Relaxed surfaces of AlIn4Li2Se4As3 (C2)

Miller indices refer to the conventional cell with roughly a = 5.9 Å, b = 41.4 Å, c = 5.9 Å, beta = 90.1°. A slab's termination, or an adsorbate's site, needn't be the most stable one. Unless it was free, the lattice is the bulk crystal's, which may come from another functional.

A (010) slab (2 Al, 6 As, 8 In, 4 Li and 8 Se atoms), relaxed in r2SCAN+rVV10 with the first 18 atoms held:
28
Lattice="5.8981 0 0 -0.0056 5.8983 0 0 0 35.1515" pbc="T T F"
As 4.437 1.478 11.708
As 1.455 4.42 11.708
In 2.949 0 13.252
In -0.003 2.949 13.301
As 1.489 1.461 14.844
As 4.403 4.437 14.844
In 0 0 16.412
In 2.946 2.949 16.417
As 4.501 1.552 17.985
As 1.391 4.346 17.985
In 2.949 0 19.407
Al -0.003 2.949 19.447
Se 1.379 1.569 20.859
Se 4.513 4.329 20.859
Li 0 0 22.288
Li 2.946 2.949 22.289
Se 4.324 1.376 23.703
Se 1.568 4.522 23.703
Li -0.003 2.949 7.831
Se 1.61 1.344 8.56
Se 4.282 4.554 8.56
In 0 0 10.131
In 2.946 2.949 10.149
In -0.003 2.949 25.12
Al 2.949 0 25.152
Se 1.684 1.506 26.581
Se 4.209 4.392 26.581
Li 0 0 27.342

A (10-1) slab (10 Al, 30 As, 40 In, 20 Li and 40 Se atoms), relaxed in r2SCAN+rVV10:
140
Lattice="8.3373 0 0 0 41.6348 0 0 0 22.9522" pbc="T T F"
As 4.177 7.342 6.915
As 8.329 7.352 6.916
As 8.332 31.194 6.88
As 4.172 31.257 6.878
As 4.285 13.666 6.995
As 8.22 13.67 6.99
Se 4.171 24.981 7.044
Se 8.334 24.974 7.037
Se 0.123 19.503 7.125
Se 4.045 19.503 7.125
Se 4.167 37.126 7.144
Se 8.334 1.389 7.161
In 6.252 21.146 7.263
Se 0.001 37.089 7.341
Li 1.995 2.68 7.592
Li 6.343 2.688 7.602
In 2.087 8.656 7.638
Li 2.105 38.531 7.607
Li 6.232 38.529 7.608
Se 4.171 1.629 7.715
In 6.251 8.679 7.655
In 2.079 26.324 7.735
In 6.257 26.306 7.748
In 2.063 32.593 7.665
In 6.273 32.605 7.662
In 2.084 14.808 7.767
Al 6.253 14.796 7.828
Al 2.084 20.473 7.819
In 4.167 6.042 9.241
In 4.172 12.231 9.243
In 8.333 12.232 9.235
In 4.176 29.967 9.151
In 8.329 29.974 9.192
In -0.001 0.107 9.331
In 0.002 6.078 9.256
As 2.083 10.665 9.302
Se 6.253 16.631 9.317
Li 4.192 18.064 9.278
Li 8.314 18.063 9.278
Se 2.085 22.31 9.324
As 2.083 28.344 9.303
As 6.253 28.313 9.327
Se 2.071 4.494 9.381
Se 6.267 4.501 9.392
As 6.254 10.665 9.352
Li 4.176 23.72 9.397
Li 8.329 23.715 9.391
As 1.99 34.479 9.403
As 6.346 34.485 9.404
Al 0.001 35.989 9.352
In 4.166 36.011 9.374
Se 2.224 40.276 9.407
Se 6.113 40.274 9.407
Al 4.169 0.1 9.485
Se 2.085 16.686 9.583
Se 6.252 22.422 9.635
Se 0.001 37.333 11.327
Se 4.168 1.534 11.423
As 4.172 31.256 11.449
Se 0 1.534 11.53
Li 2.084 2.979 11.476
Li 6.253 2.976 11.476
As 0.015 7.537 11.491
As 4.154 7.537 11.461
In 2.084 9.144 11.476
In 6.253 9.092 11.476
As 0.13 13.694 11.474
As 4.038 13.694 11.479
In 6.253 15.089 11.476
Al 2.084 15.206 11.476
Se 4.321 19.442 11.476
Se 8.185 19.442 11.476
In 2.084 20.804 11.476
Al 6.253 20.924 11.476
Se 0.038 25.251 11.471
Se 4.13 25.251 11.481
In 6.253 26.811 11.476
In 2.084 26.892 11.476
As 8.333 31.256 11.503
In 2.084 32.902 11.476
In 6.253 32.909 11.476
Li 2.084 38.865 11.476
Li 6.253 38.862 11.476
Se 4.167 37.333 11.625
Se 6.254 22.422 13.318
Se 2.084 16.686 13.369
Al 0 0.1 13.467
As 2.179 34.479 13.549
As 6.159 34.485 13.549
Se 1.944 40.276 13.546
Se 6.393 40.274 13.545
In 4.169 0.107 13.621
Se 2.098 4.494 13.571
Se 6.239 4.501 13.56
As 6.252 10.665 13.601
Se 6.253 16.631 13.635
Se 2.083 22.31 13.629
Li 4.176 23.715 13.561
Li 8.33 23.72 13.555
As 2.085 28.344 13.65
As 6.253 28.313 13.626
In 0.002 36.011 13.578
Al 4.167 35.989 13.6
In 0.002 6.042 13.711
In 4.166 6.078 13.696
As 2.085 10.665 13.65
In 4.173 12.232 13.717
In 8.333 12.231 13.709
Li 4.191 18.063 13.674
Li 8.314 18.064 13.674
In 4.177 29.974 13.76
In 8.33 29.967 13.801
Al 6.253 14.796 15.124
Al 2.084 20.473 15.133
Se 8.335 1.629 15.237
In 2.084 14.808 15.186
In 2.089 26.324 15.217
In 6.249 26.306 15.204
In 2.081 8.656 15.314
In 6.255 8.679 15.298
In 2.106 32.593 15.287
In 6.233 32.605 15.29
Li 2.063 38.531 15.345
Li 6.273 38.529 15.345
Li 2.173 2.68 15.36
Li 6.163 2.688 15.35
Se 4.167 37.089 15.612
In 6.253 21.146 15.689
Se 4.171 1.389 15.791
Se 0.123 19.503 15.828
Se 4.045 19.503 15.827
Se 0.001 37.126 15.808
Se 4.172 24.974 15.915
Se 8.335 24.981 15.908
As 8.328 7.342 16.037
As 4.177 7.352 16.036
As 4.285 13.67 15.962
As 8.22 13.666 15.957
As 4.174 31.194 16.073
As 8.333 31.257 16.074

A (10-1) slab (10 Al, 30 As, 40 In, 20 Li and 40 Se atoms), relaxed in r2SCAN+rVV10:
140
Lattice="8.3373 0 0 0 41.6348 0 0 0 22.9522" pbc="T T F"
As 4.177 7.353 6.916
As 8.328 7.361 6.914
As 4.172 31.248 6.879
As 8.331 31.183 6.878
As 4.287 13.677 6.992
As 8.219 13.68 6.989
Se 4.169 24.979 7.039
Se 8.335 24.973 7.031
Se 0.125 19.499 7.122
Se 4.043 19.498 7.122
Se 8.333 1.429 7.225
Se 4.166 37.161 7.163
In 6.252 21.132 7.272
Se 0 37.078 7.337
Li 2.023 2.696 7.606
Li 6.311 2.705 7.617
In 2.086 8.665 7.637
Li 2.08 38.508 7.608
Li 6.254 38.505 7.609
Se 4.169 1.567 7.66
In 6.251 8.688 7.654
In 2.079 26.325 7.732
In 6.256 26.308 7.742
In 2.061 32.585 7.666
In 6.273 32.597 7.663
In 2.084 14.817 7.763
Al 6.253 14.807 7.827
Al 2.084 20.475 7.817
In 4.166 6.059 9.247
In 4.173 12.241 9.24
In 8.333 12.243 9.235
In 4.176 29.964 9.154
In 8.328 29.971 9.192
In 0.002 6.086 9.255
As 2.083 10.676 9.3
Se 6.252 16.64 9.318
Li 4.191 18.067 9.28
Li 8.315 18.067 9.279
Se 2.085 22.31 9.321
As 2.083 28.339 9.304
As 6.252 28.307 9.328
Al 0 35.979 9.345
In 8.336 0.094 9.366
Se 2.073 4.509 9.385
Se 6.264 4.516 9.396
As 6.253 10.675 9.35
Li 4.175 23.724 9.392
Li 8.33 23.719 9.387
As 1.989 34.472 9.401
As 6.346 34.478 9.402
In 4.166 36.004 9.371
Se 2.214 40.258 9.41
Se 6.12 40.257 9.411
Al 4.167 0.073 9.458
Se 2.084 16.694 9.582
Se 6.252 22.422 9.633
Se 0.001 37.32 11.322
Se 4.168 1.525 11.387
Li 2.084 2.978 11.476
Li 6.253 2.974 11.476
As 0.015 7.552 11.486
As 4.153 7.552 11.466
In 6.253 9.105 11.476
In 2.084 9.159 11.476
As 0.132 13.703 11.474
As 4.037 13.703 11.478
In 6.253 15.096 11.476
Al 2.084 15.216 11.476
Se 4.321 19.445 11.477
Se 8.185 19.445 11.476
In 2.084 20.808 11.476
Al 6.253 20.926 11.476
Se 0.039 25.244 11.471
Se 4.129 25.244 11.481
In 6.253 26.806 11.476
In 2.084 26.888 11.476
As 4.172 31.251 11.451
As 8.334 31.251 11.501
In 2.084 32.899 11.476
In 6.253 32.905 11.476
Li 2.084 38.84 11.476
Li 6.253 38.838 11.476
Se 0 1.525 11.566
Se 4.167 37.32 11.63
Se 6.254 22.422 13.319
Se 2.084 16.694 13.37
Al 0.001 0.073 13.494
Se 1.954 40.258 13.542
Se 6.385 40.257 13.541
In 4.17 0.094 13.586
Se 2.095 4.509 13.567
Se 6.242 4.516 13.556
As 6.252 10.675 13.602
Se 6.253 16.64 13.635
Se 2.083 22.31 13.631
Li 4.176 23.719 13.565
Li 8.331 23.724 13.56
As 2.085 28.339 13.648
As 6.253 28.307 13.625
As 2.179 34.472 13.551
As 6.16 34.478 13.55
In 0.002 36.004 13.581
Al 4.168 35.979 13.607
In 0.002 6.059 13.706
In 4.166 6.086 13.698
As 2.085 10.676 13.653
In 4.173 12.243 13.717
In 8.333 12.241 13.712
Li 4.191 18.067 13.673
Li 8.315 18.067 13.673
In 4.177 29.971 13.76
In 8.33 29.964 13.799
Al 6.252 14.807 15.125
Al 2.084 20.475 15.135
In 2.084 14.817 15.189
In 2.089 26.325 15.22
In 6.25 26.308 15.21
Se 8.336 1.567 15.292
Li 2.145 2.696 15.346
Li 6.194 2.705 15.336
In 2.082 8.665 15.316
In 6.254 8.688 15.298
In 2.107 32.585 15.286
In 6.232 32.597 15.289
Li 2.088 38.508 15.345
Li 6.251 38.505 15.344
Se 4.169 37.078 15.615
Se 4.173 1.429 15.728
In 6.253 21.132 15.68
Se 0.125 19.498 15.83
Se 4.043 19.499 15.83
Se 0.002 37.161 15.789
Se 4.171 24.973 15.921
Se 8.336 24.979 15.914
As 4.177 7.361 16.038
As 8.328 7.353 16.036
As 4.287 13.68 15.963
As 8.218 13.677 15.96
As 4.174 31.183 16.075
As 8.334 31.248 16.073

A (010) slab (2 Al, 6 As, 8 In, 4 Li and 8 Se atoms), relaxed in r2SCAN+rVV10 with the first 16 atoms held:
28
Lattice="5.8981 0 0 -0.0056 5.8983 0 0 0 33.7476" pbc="T T F"
In 0 0 11.842
In 2.946 2.949 11.891
As 4.438 1.461 13.434
As 1.454 4.437 13.434
In 2.949 0 15.003
In -0.003 2.949 15.007
As 1.552 1.552 16.575
As 4.34 4.346 16.575
In 0 0 17.997
Al 2.946 2.949 18.037
Se 4.328 1.569 19.45
Se 1.564 4.329 19.45
Li 2.949 0 20.878
Li -0.003 2.949 20.879
Se 1.375 1.376 22.293
Se 4.517 4.522 22.293
Se 4.488 1.409 7.174
Se 1.404 4.489 7.174
In 2.949 0 8.69
In -0.003 2.949 8.691
As 1.486 1.487 10.317
As 4.406 4.411 10.317
Al 0 0 23.668
In 2.946 2.949 23.729
Se 4.574 1.32 25.237
Se 1.318 4.579 25.237
Li 2.949 0 26.325
Li -0.003 2.949 26.316

A (170) slab (6 Al, 18 As, 24 In, 12 Li and 24 Se atoms), relaxed in r2SCAN+rVV10 with the first 28 atoms held:
84
Lattice="5.8983 0 0 0.0197 29.3173 0 0 0 25.2145" pbc="T T F"
Se 4.524 12.496 11.4
Li 2.966 14.487 11.42
Se 4.436 16.534 11.358
In 2.969 18.686 11.431
In 2.963 10.376 11.497
As 4.441 20.834 11.464
In 2.972 22.993 11.549
Li 2.96 6.288 11.596
Se 4.535 8.261 11.614
As 4.461 25.139 11.577
In 2.974 27.282 11.649
As 4.353 0.172 11.65
Al 2.958 2.193 11.689
Se 4.339 4.168 11.703
Li 0.014 12.406 13.51
Se 1.496 14.442 13.468
In 0.017 16.59 13.506
Se 1.386 6.322 13.569
Al 0.011 8.313 13.605
Se 1.402 10.297 13.617
As 1.497 18.737 13.579
In 0.02 20.882 13.609
Se 1.576 2.224 13.664
Li 0.008 4.211 13.689
As 1.482 23.039 13.694
In 0.022 25.203 13.74
In 0.006 0.088 13.755
As 1.576 27.302 13.856
As 4.698 25.187 6.936
As 4.673 0.103 7.043
Se 4.399 16.532 7.114
Se 4.578 20.849 7.109
As 4.531 4.361 7.17
Se 4.282 8.164 7.345
Se 4.669 12.308 7.421
Li 3.224 18.671 7.468
Li 3.145 10.294 7.636
In 3.432 23.081 7.684
In 3.386 27.302 7.739
In 3.336 2.186 7.841
In 3.372 14.455 7.941
Al 3.271 6.252 8.004
Li 5.836 16.577 9.175
Li 5.781 8.335 9.343
Se 1.496 18.604 9.272
In 0.056 20.749 9.318
In 5.877 25.124 9.324
In 5.827 0.095 9.438
Se 1.399 10.385 9.404
Al 0.037 12.339 9.447
As 1.482 22.959 9.384
In 5.824 4.229 9.465
Se 1.482 6.349 9.546
Se 1.316 14.406 9.502
As 1.47 27.261 9.497
As 1.524 2.148 9.691
Se 4.327 12.355 15.494
In 2.995 6.372 15.629
Se 4.528 8.45 15.575
Se 4.452 4.175 15.746
In 2.853 14.49 15.744
As 4.403 16.619 15.653
Li 2.803 10.324 15.789
In 2.899 18.75 15.84
As 4.415 20.908 15.771
As 4.334 25.297 15.834
Se 4.34 0.033 15.885
Li 2.876 2.145 15.923
In 2.928 23.06 15.922
Al 3.006 27.386 15.865
Al 0.423 4.235 17.185
In 0.312 12.409 17.259
In 0.396 16.628 17.424
Li 0.194 8.35 17.503
In 0.428 20.884 17.527
In 0.454 25.121 17.45
Li 0.241 0.125 17.623
Se 1.527 6.217 17.779
Se 1.338 2.3 17.894
Se 1.502 10.35 17.934
Se 1.735 27.33 17.886
As 1.644 14.476 18.097
As 1.705 18.741 18.211
As 1.705 23.034 18.291
